Relaxed crystal structures

Sc2Mg3Ag3 (R3m), relaxed in r2SCAN:
{"group": "R3m", "cell": {"a": 4.802, "c": 23.531}, "sites": [["Sc", "3a", 0, 0, 0], ["Sc", "3a", 0, 0, 0.4886], ["Mg", "3a", 0, 0, 0.2401], ["Mg", "3a", 0, 0, 0.6179], ["Mg", "3a", 0, 0, 0.747], ["Ag", "3a", 0, 0, 0.1209], ["Ag", "3a", 0, 0, 0.3631], ["Ag", "3a", 0, 0, 0.8739]]}

Sc3Co4P4 (Immm), relaxed in r2SCAN:
{"group": "Immm", "cell": {"a": 3.693, "b": 6.39, "c": 12.191}, "sites": [["Sc", "2a", 0, 0, 0], ["Sc", "4j", 0.5, 0, 0.3761], ["Co", "8l", 0, 0.3004, 0.323], ["P", "4h", 0, 0.2067, 0.5], ["P", "4i", 0, 0, 0.2192]]}

Sc3Co4P4 (Immm), relaxed in PBEsol:
{"group": "Immm", "cell": {"a": 3.657, "b": 6.338, "c": 12.09}, "sites": [["Sc", "2a", 0, 0, 0], ["Sc", "4j", 0.5, 0, 0.377], ["Co", "8l", 0, 0.3007, 0.3235], ["P", "4h", 0, 0.203, 0.5], ["P", "4i", 0, 0, 0.2195]]}

Sc2Mg3Ag3 (P4/mmm), relaxed in r2SCAN:
{"group": "P4/mmm", "cell": {"a": 3.405, "c": 13.71}, "sites": [["Mg", "1a", 0, 0, 0], ["Sc", "2h", 0.5, 0.5, 0.1419], ["Ag", "2g", 0, 0, 0.2604], ["Mg", "2h", 0.5, 0.5, 0.3814], ["Ag", "1b", 0, 0, 0.5]]}
